Relaxed surfaces of BaMg4Si3 (P4/mmm)

Miller indices refer to the conventional cell with roughly a = 4.6 Å, c = 8.6 Å. A slab's termination, or an adsorbate's site, needn't be the most stable one. Unless it was free, the lattice is the bulk crystal's, which may come from another functional.

A (113) slab (10 Ba, 40 Mg and 30 Si atoms), relaxed in r2SCAN+rVV10:
80
Lattice="13.0056 0 0 3.2514 12.9863 0 0 0 26.5325" pbc="T T F"
Ba 3.252 12.697 7.821
Si 3.085 0.796 8.735
Si 9.919 0.798 8.732
Mg 4.646 2.932 8.986
Mg 8.356 2.929 8.989
Mg 1.735 3.018 9.095
Mg 11.272 3.015 9.099
Si 3.243 5.235 9.076
Si 9.761 5.228 9.089
Mg 4.765 7.4 9.147
Mg 11.302 7.369 9.145
Mg 14.73 7.4 9.139
Si 3.25 9.65 9.143
Mg 8.219 7.37 9.15
Si 9.756 9.567 9.242
Ba 6.539 10.561 9.765
Ba 12.969 10.57 9.76
Mg 4.839 0.577 10.844
Mg 8.166 0.577 10.848
Si 9.755 11.291 10.833
Si 3.25 11.295 10.912
Mg 1.646 0.611 11.001
Mg 11.36 0.611 11.002
Si 6.5 2.807 11.068
Si 13.007 2.871 11.242
Mg 4.851 5.03 11.247
Mg 8.147 5.023 11.254
Mg 1.672 5.068 11.292
Mg 11.341 5.06 11.299
Si 6.493 7.263 11.251
Si 13.017 7.278 11.265
Ba 3.257 8.112 12.209
Ba 9.748 8.08 12.252
Si 6.49 8.921 12.978
Si 13.02 8.934 12.981
Mg 8.107 11.158 13.077
Mg 11.397 11.163 13.078
Mg 4.876 11.173 13.163
Mg 14.636 11.178 13.164
Si 3.251 0.388 13.266
Si 9.754 0.388 13.266
Mg 4.878 2.589 13.37
Mg 8.124 2.584 13.369
Mg 1.647 2.604 13.456
Mg 11.362 2.599 13.455
Si 3.264 4.841 13.555
Si 9.74 4.827 13.552
Ba 6.498 5.65 14.324
Ba 13.012 5.682 14.281
Mg 8.082 8.694 15.24
Mg 11.419 8.701 15.233
Si 3.262 6.499 15.281
Si 9.743 6.484 15.268
Mg 4.904 8.732 15.286
Mg 14.613 8.739 15.278
Si 9.753 10.891 15.29
Mg 4.857 0.164 15.531
Mg 8.148 0.165 15.531
Si 3.254 10.955 15.465
Si 6.504 2.467 15.62
Mg 1.664 0.199 15.689
Mg 11.342 0.198 15.684
Si 13.005 2.471 15.7
Ba 3.215 3.201 16.767
Ba 9.791 3.192 16.773
Si 13.004 4.195 17.291
Si 6.504 4.112 17.389
Mg 4.989 6.362 17.386
Mg 8.03 6.362 17.394
Mg 11.458 6.392 17.388
Mg 14.541 6.392 17.382
Si 12.999 8.534 17.443
Mg 8.019 10.744 17.438
Mg 11.488 10.746 17.434
Si 6.511 8.527 17.457
Mg 5.108 10.83 17.547
Mg 14.404 10.833 17.543
Si 6.669 12.965 17.798
Si 12.841 12.964 17.8
Ba 6.502 1.064 18.712
